Relaxed structures from a DFT study of O at the Σ11 (113)[1-10] symmetric tilt grain boundary in fcc Cu

They can include metastable forms and reference structures, such as a clean host or a free molecule. Learned potentials proposed many of the starting structures, and made any amorphous part.

A periodic cell (Cu176O), relaxed in r2SCAN with the first 24 atoms held:
177
Lattice="5.0567 -8.3857 0 5.0567 8.3857 0 0 0 24.0057" pbc="T T T"
Cu 5.689 -6.271 0
Cu 1.896 -2.078 0
Cu 4.424 -2.078 0
Cu 6.953 -2.078 0
Cu 3.16 2.115 0
Cu 5.689 2.115 0
Cu 8.217 2.115 0
Cu 4.424 6.308 0
Cu 3.16 -3.997 1.195
Cu 5.689 -3.997 1.195
Cu 1.896 0.196 1.195
Cu 4.425 0.196 1.195
Cu 6.953 0.196 1.195
Cu 9.481 0.196 1.195
Cu 3.16 4.389 1.195
Cu 5.689 4.389 1.195
Cu 3.16 -3.997 22.811
Cu 5.689 -3.997 22.811
Cu 1.896 0.196 22.811
Cu 4.425 0.196 22.811
Cu 6.953 0.196 22.811
Cu 9.481 0.196 22.811
Cu 3.16 4.389 22.811
Cu 5.689 4.389 22.811
Cu 4.427 -5.911 2.195
Cu 3.163 -1.717 2.197
Cu 5.69 -1.718 2.196
Cu 8.219 -1.718 2.198
Cu 1.898 2.476 2.197
Cu 4.426 2.476 2.197
Cu 6.954 2.475 2.195
Cu 5.691 6.667 2.196
Cu 4.429 -3.614 3.317
Cu 6.957 -3.615 3.319
Cu 0.635 0.577 3.317
Cu 3.164 0.578 3.316
Cu 5.693 0.578 3.316
Cu 8.221 0.576 3.312
Cu 4.427 4.771 3.319
Cu 6.954 4.772 3.317
Cu 5.696 -5.522 4.357
Cu 1.903 -1.328 4.36
Cu 4.431 -1.329 4.359
Cu 6.958 -1.33 4.359
Cu 3.167 2.865 4.361
Cu 5.694 2.864 4.358
Cu 8.223 2.863 4.351
Cu 4.433 7.055 4.359
Cu 3.168 -3.223 5.449
Cu 4.434 0.967 5.45
Cu 6.965 0.965 5.447
Cu 9.488 0.965 5.447
Cu 5.699 -3.224 5.456
Cu 1.904 0.967 5.45
Cu 3.169 5.162 5.458
Cu 5.695 5.161 5.457
Cu 4.433 -5.128 6.497
Cu 6.966 -5.128 6.512
Cu 0.644 -0.938 6.514
Cu 3.172 -0.932 6.51
Cu 5.7 -0.937 6.511
Cu 8.228 -0.939 6.506
Cu 4.435 3.259 6.513
Cu 6.968 3.258 6.496
Cu 5.696 -7.027 7.586
Cu 1.916 -2.829 7.598
Cu 4.433 -2.829 7.597
Cu 6.968 -2.837 7.609
Cu 3.175 1.364 7.592
Cu 5.71 1.359 7.583
Cu 8.231 1.359 7.598
Cu 4.438 5.549 7.611
Cu 3.178 -4.746 8.638
Cu 5.69 -4.743 8.631
Cu 6.968 -0.545 8.646
Cu 9.496 -0.544 8.646
Cu 5.724 3.643 8.629
Cu 1.916 -0.537 8.657
Cu 4.435 -0.54 8.656
Cu 3.179 3.64 8.67
Cu 5.688 -2.43 9.747
Cu 1.883 1.736 9.731
Cu 4.476 1.734 9.729
Cu 5.729 5.959 9.749
Cu 4.435 -6.658 9.766
Cu 3.181 -2.452 9.773
Cu 8.236 -2.422 9.763
Cu 6.976 1.727 9.765
Cu 6.906 -4.279 10.741
Cu 4.516 4.108 10.739
Cu 4.427 -4.395 10.772
Cu 0.645 -0.182 10.797
Cu 3.175 -0.188 10.807
Cu 5.704 -0.188 10.796
Cu 8.232 -0.181 10.792
Cu 6.995 3.993 10.774
Cu 3.186 2.413 11.681
Cu 5.684 -6.283 11.959
Cu 1.886 -2.192 11.964
Cu 4.487 -2.199 11.961
Cu 6.986 -2.087 11.983
Cu 5.742 2.099 11.957
Cu 8.243 2.06 11.987
Cu 4.442 6.3 11.984
O 3.171 1.227 13.095
Cu 4.447 -4.442 13.186
Cu 6.947 -4.34 13.172
Cu 3.198 -0.609 13.25
Cu 0.631 -0.228 13.203
Cu 5.749 -0.231 13.2
Cu 8.246 -0.204 13.192
Cu 6.974 3.944 13.186
Cu 4.473 4.042 13.171
Cu 4.421 -6.688 14.213
Cu 5.689 -2.477 14.214
Cu 8.24 -2.473 14.204
Cu 6.994 1.696 14.212
Cu 5.734 5.907 14.213
Cu 3.183 -2.645 14.29
Cu 4.562 1.745 14.293
Cu 1.791 1.754 14.3
Cu 5.689 -4.75 15.344
Cu 6.979 -0.58 15.341
Cu 9.502 -0.579 15.34
Cu 3.179 3.636 15.327
Cu 5.723 3.631 15.341
Cu 3.178 -4.823 15.37
Cu 1.906 -0.608 15.379
Cu 4.462 -0.608 15.381
Cu 5.69 -7.052 16.411
Cu 1.911 -2.876 16.422
Cu 4.444 -2.876 16.423
Cu 6.969 -2.852 16.383
Cu 3.178 1.333 16.408
Cu 5.721 1.334 16.409
Cu 8.233 1.315 16.409
Cu 4.444 5.533 16.382
Cu 4.436 -5.156 17.509
Cu 6.968 -5.147 17.479
Cu 0.638 -0.959 17.503
Cu 3.176 -0.96 17.502
Cu 5.715 -0.958 17.504
Cu 8.233 -0.963 17.491
Cu 4.438 3.239 17.479
Cu 6.969 3.229 17.508
Cu 1.906 0.95 18.55
Cu 3.172 5.141 18.539
Cu 5.694 5.141 18.549
Cu 3.172 -3.245 18.563
Cu 5.707 -3.244 18.55
Cu 6.966 0.947 18.557
Cu 9.49 0.947 18.556
Cu 4.438 0.951 18.551
Cu 5.7 -5.536 19.643
Cu 1.902 -1.344 19.647
Cu 4.435 -1.344 19.648
Cu 6.965 -1.345 19.65
Cu 3.168 2.852 19.636
Cu 5.693 2.85 19.642
Cu 4.429 7.04 19.649
Cu 8.225 2.848 19.655
Cu 4.432 -3.627 20.689
Cu 6.96 -3.624 20.687
Cu 0.637 0.569 20.689
Cu 3.164 0.568 20.684
Cu 5.693 0.568 20.689
Cu 8.222 0.567 20.691
Cu 4.427 4.76 20.687
Cu 6.954 4.759 20.689
Cu 4.428 -5.916 21.811
Cu 3.161 -1.724 21.807
Cu 5.691 -1.722 21.81
Cu 8.219 -1.723 21.814
Cu 1.9 2.471 21.807
Cu 4.425 2.471 21.806
Cu 6.952 2.47 21.811
Cu 5.689 6.664 21.81

A periodic cell (Cu175O), relaxed in r2SCAN with the first 24 atoms held:
176
Lattice="5.0567 -8.3857 0 5.0567 8.3857 0 0 0 24.0057" pbc="T T T"
Cu 5.689 -6.271 0
Cu 1.896 -2.078 0
Cu 4.424 -2.078 0
Cu 6.953 -2.078 0
Cu 3.16 2.115 0
Cu 5.689 2.115 0
Cu 8.217 2.115 0
Cu 4.424 6.308 0
Cu 3.16 -3.997 1.195
Cu 5.689 -3.997 1.195
Cu 1.896 0.196 1.195
Cu 4.425 0.196 1.195
Cu 6.953 0.196 1.195
Cu 9.481 0.196 1.195
Cu 3.16 4.389 1.195
Cu 5.689 4.389 1.195
Cu 3.16 -3.997 22.811
Cu 5.689 -3.997 22.811
Cu 1.896 0.196 22.811
Cu 4.425 0.196 22.811
Cu 6.953 0.196 22.811
Cu 9.481 0.196 22.811
Cu 3.16 4.389 22.811
Cu 5.689 4.389 22.811
Cu 4.428 -5.916 2.205
Cu 3.163 -1.724 2.205
Cu 5.691 -1.724 2.205
Cu 8.22 -1.724 2.206
Cu 1.899 2.468 2.207
Cu 4.427 2.469 2.206
Cu 6.956 2.47 2.204
Cu 5.691 6.662 2.205
Cu 4.429 -3.63 3.328
Cu 6.959 -3.631 3.328
Cu 0.637 0.563 3.332
Cu 3.166 0.562 3.331
Cu 5.693 0.564 3.33
Cu 8.224 0.564 3.33
Cu 4.432 4.756 3.329
Cu 6.959 4.757 3.333
Cu 5.699 -5.544 4.38
Cu 1.906 -1.35 4.379
Cu 4.433 -1.352 4.378
Cu 6.962 -1.352 4.374
Cu 3.17 2.842 4.38
Cu 5.699 2.842 4.379
Cu 8.226 2.842 4.38
Cu 4.435 7.035 4.378
Cu 3.176 -3.253 5.483
Cu 5.703 -3.255 5.472
Cu 1.91 0.939 5.481
Cu 4.435 0.938 5.48
Cu 6.966 0.937 5.474
Cu 9.498 0.938 5.48
Cu 3.175 5.13 5.472
Cu 5.701 5.133 5.483
Cu 4.44 -5.167 6.535
Cu 6.97 -5.166 6.543
Cu 0.648 -0.972 6.54
Cu 3.179 -0.973 6.54
Cu 5.709 -0.974 6.532
Cu 8.233 -0.972 6.532
Cu 4.444 3.217 6.533
Cu 6.97 3.219 6.541
Cu 5.708 -7.075 7.648
Cu 1.915 -2.877 7.639
Cu 4.456 -2.881 7.642
Cu 6.976 -2.879 7.627
Cu 3.179 1.31 7.647
Cu 5.71 1.31 7.634
Cu 8.236 1.311 7.635
Cu 4.434 5.502 7.644
Cu 3.187 -4.785 8.686
Cu 5.715 -4.801 8.683
Cu 1.919 -0.6 8.681
Cu 4.459 -0.615 8.689
Cu 6.976 -0.608 8.69
Cu 9.491 -0.618 8.69
Cu 3.179 3.581 8.682
Cu 5.708 3.597 8.684
Cu 4.459 -6.685 9.798
Cu 3.187 -2.496 9.815
Cu 5.693 -2.525 9.821
Cu 8.255 -2.534 9.825
Cu 1.921 1.728 9.828
Cu 4.438 1.697 9.796
Cu 6.977 1.699 9.797
Cu 5.71 5.887 9.814
Cu 4.455 -4.432 10.816
Cu 0.666 -0.213 10.808
Cu 3.176 -0.212 10.809
Cu 5.697 -0.192 10.811
Cu 8.257 -0.196 10.81
Cu 4.452 3.946 10.812
Cu 6.98 3.983 10.813
O 6.962 -3.562 10.995
Cu 5.693 -6.37 11.997
Cu 1.927 -2.126 12.011
Cu 4.419 -2.099 12.03
Cu 3.219 2.016 11.997
Cu 5.726 2.08 12.003
Cu 8.244 2.08 12.003
Cu 4.491 6.28 12.025
Cu 6.981 -1.951 12.081
Cu 6.984 -4.377 12.908
Cu 4.437 -4.401 13.2
Cu 0.673 -0.2 13.211
Cu 3.183 -0.198 13.212
Cu 5.708 -0.175 13.215
Cu 8.262 -0.178 13.214
Cu 4.476 3.984 13.196
Cu 6.986 3.995 13.206
Cu 4.455 -6.664 14.212
Cu 3.187 -2.476 14.22
Cu 5.719 -2.486 14.203
Cu 8.243 -2.488 14.199
Cu 4.455 1.723 14.212
Cu 6.984 1.73 14.216
Cu 1.925 1.768 14.158
Cu 5.716 5.909 14.217
Cu 3.189 -4.763 15.341
Cu 5.738 -4.749 15.269
Cu 1.922 -0.557 15.332
Cu 4.45 -0.572 15.337
Cu 6.979 -0.578 15.333
Cu 9.507 -0.572 15.337
Cu 3.166 3.639 15.265
Cu 5.715 3.624 15.341
Cu 5.716 -7.034 16.361
Cu 4.455 -2.855 16.377
Cu 6.975 -2.851 16.377
Cu 1.917 -2.848 16.38
Cu 5.712 1.337 16.376
Cu 8.241 1.337 16.376
Cu 3.177 1.353 16.36
Cu 4.438 5.532 16.375
Cu 4.454 -5.145 17.459
Cu 6.971 -5.137 17.452
Cu 5.707 -0.953 17.48
Cu 8.236 -0.953 17.479
Cu 0.65 -0.95 17.475
Cu 3.18 -0.95 17.476
Cu 4.432 3.243 17.457
Cu 6.972 3.238 17.479
Cu 3.176 -3.24 18.53
Cu 5.702 -3.238 18.535
Cu 1.91 0.959 18.524
Cu 4.436 0.958 18.526
Cu 6.968 0.956 18.532
Cu 9.498 0.957 18.528
Cu 3.173 5.147 18.535
Cu 5.7 5.145 18.529
Cu 5.701 -5.529 19.624
Cu 1.907 -1.339 19.631
Cu 4.434 -1.338 19.632
Cu 6.964 -1.338 19.633
Cu 3.169 2.856 19.624
Cu 5.695 2.854 19.627
Cu 8.232 2.855 19.627
Cu 4.437 7.047 19.633
Cu 4.43 -3.621 20.679
Cu 6.958 -3.621 20.679
Cu 0.639 0.573 20.676
Cu 3.166 0.573 20.675
Cu 5.695 0.572 20.676
Cu 8.224 0.572 20.677
Cu 4.431 4.764 20.679
Cu 6.959 4.764 20.676
Cu 4.429 -5.913 21.801
Cu 3.163 -1.72 21.802
Cu 5.692 -1.72 21.801
Cu 8.221 -1.72 21.802
Cu 1.899 2.474 21.799
Cu 4.426 2.473 21.801
Cu 6.956 2.473 21.797
Cu 5.693 6.666 21.803

A slab (Cu176O), relaxed in r2SCAN with the first 24 atoms held:
177
Lattice="5.0567 -8.3857 0 5.0567 8.3857 0 0 0 35.59" pbc="T T F"
Cu 3.157 -3.975 16.061
Cu 5.686 -3.975 16.061
Cu 1.893 0.218 16.061
Cu 4.422 0.218 16.061
Cu 6.95 0.218 16.061
Cu 9.479 0.218 16.061
Cu 3.157 4.411 16.061
Cu 5.686 4.411 16.061
Cu 5.686 -6.247 17.254
Cu 1.893 -2.054 17.254
Cu 4.422 -2.054 17.254
Cu 6.95 -2.054 17.254
Cu 3.158 2.139 17.254
Cu 5.686 2.139 17.254
Cu 8.214 2.139 17.254
Cu 4.422 6.332 17.254
Cu 3.157 -3.977 18.452
Cu 5.686 -3.977 18.452
Cu 1.893 0.216 18.452
Cu 4.422 0.216 18.452
Cu 6.95 0.216 18.452
Cu 9.479 0.216 18.452
Cu 3.157 4.409 18.452
Cu 5.686 4.409 18.452
O 1.919 0.722 5.652
Cu 0.545 -0.231 6.428
Cu 3.289 -0.233 6.428
Cu 4.446 -4.369 6.513
Cu 6.975 -4.276 6.485
Cu 5.742 -0.185 6.518
Cu 8.205 -0.186 6.518
Cu 4.447 4.018 6.513
Cu 6.975 4.01 6.521
Cu 1.915 1.79 7.272
Cu 5.697 -2.445 7.438
Cu 8.253 -2.445 7.438
Cu 6.974 1.729 7.447
Cu 4.409 -6.66 7.466
Cu 3.187 -2.477 7.461
Cu 4.481 1.725 7.465
Cu 5.705 5.909 7.46
Cu 5.722 -4.779 8.546
Cu 1.916 -0.582 8.542
Cu 3.166 3.606 8.544
Cu 3.185 -4.777 8.57
Cu 4.439 -0.588 8.554
Cu 6.973 -0.579 8.587
Cu 9.507 -0.587 8.554
Cu 5.704 3.608 8.569
Cu 5.722 -7.039 9.589
Cu 1.914 -2.853 9.628
Cu 4.451 -2.857 9.64
Cu 6.971 -2.846 9.624
Cu 3.161 1.347 9.588
Cu 5.703 1.339 9.641
Cu 8.237 1.34 9.641
Cu 4.433 5.529 9.638
Cu 4.445 -5.135 10.711
Cu 6.968 -5.133 10.709
Cu 0.647 -0.935 10.702
Cu 3.172 -0.935 10.701
Cu 5.7 -0.941 10.718
Cu 8.234 -0.941 10.719
Cu 4.433 3.25 10.71
Cu 6.968 3.252 10.715
Cu 3.17 -3.222 11.785
Cu 5.702 -3.226 11.786
Cu 1.907 0.972 11.771
Cu 4.425 0.971 11.777
Cu 6.963 0.968 11.79
Cu 9.501 0.971 11.777
Cu 3.167 5.159 11.786
Cu 5.699 5.163 11.785
Cu 5.695 -5.514 12.873
Cu 1.902 -1.319 12.868
Cu 4.428 -1.321 12.871
Cu 6.959 -1.324 12.876
Cu 3.166 2.871 12.872
Cu 5.694 2.871 12.872
Cu 8.225 2.87 12.873
Cu 4.432 7.063 12.87
Cu 4.428 -3.603 13.929
Cu 6.955 -3.604 13.932
Cu 0.635 0.588 13.925
Cu 3.162 0.589 13.925
Cu 5.689 0.588 13.926
Cu 8.222 0.588 13.926
Cu 4.426 4.781 13.928
Cu 6.955 4.78 13.929
Cu 4.424 -5.893 15.047
Cu 3.159 -1.7 15.045
Cu 5.688 -1.699 15.048
Cu 8.219 -1.699 15.049
Cu 1.897 2.492 15.046
Cu 4.425 2.493 15.047
Cu 6.953 2.491 15.047
Cu 5.69 6.686 15.046
Cu 4.424 -5.894 19.461
Cu 3.16 -1.702 19.461
Cu 5.689 -1.702 19.462
Cu 8.217 -1.701 19.462
Cu 1.896 2.491 19.461
Cu 4.424 2.491 19.461
Cu 6.952 2.49 19.462
Cu 5.689 6.684 19.462
Cu 4.428 -3.606 20.587
Cu 6.956 -3.606 20.587
Cu 0.635 0.587 20.587
Cu 3.163 0.587 20.587
Cu 5.692 0.587 20.587
Cu 8.221 0.587 20.587
Cu 4.428 4.78 20.587
Cu 6.957 4.779 20.587
Cu 5.695 -5.518 21.634
Cu 1.902 -1.325 21.634
Cu 4.43 -1.325 21.635
Cu 6.959 -1.324 21.635
Cu 3.166 2.868 21.634
Cu 5.694 2.868 21.635
Cu 8.223 2.868 21.635
Cu 4.431 7.061 21.636
Cu 3.169 -3.227 22.734
Cu 5.698 -3.227 22.735
Cu 1.905 0.966 22.734
Cu 4.433 0.966 22.734
Cu 6.962 0.966 22.734
Cu 9.49 0.966 22.735
Cu 3.169 5.158 22.734
Cu 5.697 5.159 22.734
Cu 4.438 -5.135 23.798
Cu 6.966 -5.135 23.798
Cu 0.645 -0.942 23.798
Cu 3.173 -0.942 23.798
Cu 5.701 -0.942 23.798
Cu 8.23 -0.942 23.798
Cu 4.437 3.251 23.798
Cu 6.966 3.251 23.798
Cu 5.706 -7.043 24.888
Cu 1.913 -2.851 24.887
Cu 4.442 -2.85 24.887
Cu 6.97 -2.85 24.887
Cu 3.177 1.343 24.888
Cu 5.706 1.343 24.887
Cu 8.235 1.342 24.887
Cu 4.441 5.535 24.887
Cu 3.181 -4.763 25.963
Cu 5.71 -4.762 25.963
Cu 1.917 -0.57 25.963
Cu 4.445 -0.57 25.963
Cu 6.974 -0.57 25.963
Cu 9.502 -0.57 25.963
Cu 3.181 3.623 25.963
Cu 5.71 3.623 25.963
Cu 4.448 -6.687 27.035
Cu 3.184 -2.494 27.034
Cu 5.712 -2.494 27.034
Cu 8.241 -2.494 27.034
Cu 1.92 1.699 27.035
Cu 4.448 1.699 27.034
Cu 6.977 1.699 27.034
Cu 5.712 5.892 27.034
Cu 4.45 -4.376 28.158
Cu 6.979 -4.375 28.159
Cu 0.658 -0.183 28.159
Cu 3.186 -0.183 28.159
Cu 5.714 -0.183 28.158
Cu 8.243 -0.182 28.158
Cu 4.45 4.01 28.158
Cu 6.979 4.01 28.158
Cu 5.714 -6.281 29.086
Cu 1.922 -2.088 29.086
Cu 4.45 -2.088 29.086
Cu 6.978 -2.087 29.086
Cu 3.186 2.105 29.086
Cu 5.714 2.105 29.086
Cu 8.243 2.105 29.086
Cu 4.45 6.298 29.085

A slab (Cu176O), relaxed in r2SCAN with the first 24 atoms held:
177
Lattice="5.0567 -8.3857 0 5.0567 8.3857 0 0 0 35.59" pbc="T T F"
Cu 3.157 -3.975 16.061
Cu 5.686 -3.975 16.061
Cu 1.893 0.218 16.061
Cu 4.422 0.218 16.061
Cu 6.95 0.218 16.061
Cu 9.479 0.218 16.061
Cu 3.157 4.411 16.061
Cu 5.686 4.411 16.061
Cu 5.686 -6.247 17.254
Cu 1.893 -2.054 17.254
Cu 4.422 -2.054 17.254
Cu 6.95 -2.054 17.254
Cu 3.158 2.139 17.254
Cu 5.686 2.139 17.254
Cu 8.214 2.139 17.254
Cu 4.422 6.332 17.254
Cu 3.157 -3.977 18.452
Cu 5.686 -3.977 18.452
Cu 1.893 0.216 18.452
Cu 4.422 0.216 18.452
Cu 6.95 0.216 18.452
Cu 9.479 0.216 18.452
Cu 3.157 4.409 18.452
Cu 5.686 4.409 18.452
Cu 4.448 -4.37 6.506
Cu 6.976 -4.37 6.506
Cu 0.656 -0.177 6.506
Cu 3.184 -0.177 6.506
Cu 5.712 -0.177 6.506
Cu 8.24 -0.177 6.507
Cu 4.448 4.015 6.506
Cu 6.976 4.016 6.507
Cu 4.448 -6.657 7.43
Cu 3.184 -2.464 7.43
Cu 5.712 -2.464 7.431
Cu 8.241 -2.465 7.431
Cu 1.92 1.729 7.43
Cu 4.448 1.729 7.43
Cu 6.976 1.729 7.43
Cu 5.712 5.921 7.431
Cu 3.182 -4.776 8.559
Cu 5.71 -4.776 8.559
Cu 1.918 -0.583 8.559
Cu 4.446 -0.583 8.559
Cu 6.974 -0.584 8.559
Cu 9.503 -0.583 8.559
Cu 3.182 3.61 8.559
Cu 5.71 3.609 8.559
Cu 5.707 -7.044 9.623
Cu 1.915 -2.851 9.623
Cu 4.443 -2.851 9.623
Cu 6.971 -2.851 9.624
Cu 3.179 1.342 9.623
Cu 5.707 1.342 9.623
Cu 8.236 1.341 9.623
Cu 4.443 5.535 9.624
Cu 4.439 -5.135 10.709
Cu 6.968 -5.135 10.709
Cu 0.647 -0.942 10.709
Cu 3.175 -0.941 10.709
Cu 5.704 -0.942 10.709
Cu 8.232 -0.942 10.709
Cu 4.439 3.251 10.709
Cu 6.968 3.251 10.71
Cu 3.17 -3.225 11.781
Cu 5.699 -3.225 11.782
Cu 1.906 0.968 11.781
Cu 4.434 0.968 11.781
Cu 6.963 0.968 11.781
Cu 9.491 0.968 11.781
Cu 3.17 5.161 11.782
Cu 5.699 5.161 11.781
Cu 5.694 -5.515 12.87
Cu 1.902 -1.323 12.87
Cu 4.431 -1.322 12.87
Cu 6.959 -1.322 12.871
Cu 3.166 2.871 12.87
Cu 5.694 2.87 12.871
Cu 8.223 2.87 12.871
Cu 4.431 7.063 12.87
Cu 4.427 -3.605 13.928
Cu 6.955 -3.605 13.928
Cu 0.634 0.588 13.927
Cu 3.163 0.588 13.928
Cu 5.691 0.588 13.928
Cu 8.22 0.588 13.927
Cu 4.427 4.781 13.928
Cu 6.955 4.781 13.927
Cu 4.425 -5.893 15.047
Cu 3.161 -1.7 15.046
Cu 5.689 -1.7 15.046
Cu 8.218 -1.7 15.046
Cu 1.897 2.493 15.045
Cu 4.425 2.493 15.046
Cu 6.953 2.493 15.046
Cu 5.69 6.686 15.046
Cu 4.426 -5.894 19.461
Cu 3.161 -1.702 19.463
Cu 5.69 -1.702 19.462
Cu 8.218 -1.7 19.461
Cu 1.897 2.491 19.462
Cu 4.425 2.491 19.461
Cu 6.954 2.491 19.46
Cu 5.689 6.684 19.463
Cu 4.429 -3.604 20.588
Cu 6.957 -3.604 20.586
Cu 0.637 0.588 20.584
Cu 3.164 0.587 20.585
Cu 5.694 0.587 20.587
Cu 8.221 0.587 20.586
Cu 4.428 4.78 20.588
Cu 6.957 4.781 20.589
Cu 5.698 -5.516 21.635
Cu 1.903 -1.322 21.639
Cu 4.431 -1.322 21.636
Cu 6.96 -1.323 21.641
Cu 3.167 2.869 21.635
Cu 5.695 2.869 21.632
Cu 8.225 2.869 21.631
Cu 4.432 7.062 21.636
Cu 3.172 -3.223 22.735
Cu 5.701 -3.224 22.734
Cu 1.907 0.967 22.732
Cu 4.436 0.966 22.729
Cu 6.965 0.966 22.735
Cu 9.493 0.967 22.729
Cu 3.171 5.162 22.734
Cu 5.7 5.162 22.735
Cu 4.44 -5.134 23.793
Cu 6.969 -5.131 23.799
Cu 0.646 -0.939 23.806
Cu 3.175 -0.939 23.806
Cu 5.697 -0.938 23.806
Cu 8.238 -0.938 23.804
Cu 4.441 3.252 23.793
Cu 6.969 3.25 23.788
Cu 5.703 -7.042 24.879
Cu 1.915 -2.844 24.887
Cu 4.443 -2.846 24.889
Cu 6.972 -2.845 24.885
Cu 3.185 1.344 24.879
Cu 5.704 1.344 24.887
Cu 8.239 1.344 24.887
Cu 4.445 5.54 24.888
Cu 3.181 -4.758 25.949
Cu 5.704 -4.752 25.96
Cu 1.918 -0.56 25.982
Cu 4.433 -0.564 25.992
Cu 6.975 -0.57 25.954
Cu 9.517 -0.563 25.992
Cu 3.192 3.633 25.96
Cu 5.715 3.627 25.951
Cu 4.458 -6.684 27.037
Cu 3.188 -2.489 27.042
Cu 5.716 -2.492 27.031
Cu 8.241 -2.49 27.031
Cu 1.92 1.738 26.978
Cu 4.441 1.701 27.036
Cu 6.978 1.691 27.023
Cu 5.712 5.898 27.042
Cu 6.982 -4.368 28.147
Cu 6.98 3.994 28.125
Cu 4.459 -4.398 28.156
Cu 0.651 -0.211 28.214
Cu 3.192 -0.213 28.213
Cu 5.717 -0.189 28.156
Cu 8.24 -0.189 28.156
Cu 4.447 3.988 28.156
Cu 5.679 -6.263 29.135
Cu 1.922 -2.191 29.107
Cu 4.477 -2.135 29.092
Cu 6.98 -2.088 29.091
Cu 3.228 2.124 29.135
Cu 5.728 2.106 29.077
Cu 8.234 2.108 29.077
Cu 4.426 6.251 29.092
O 1.927 0.766 29.514
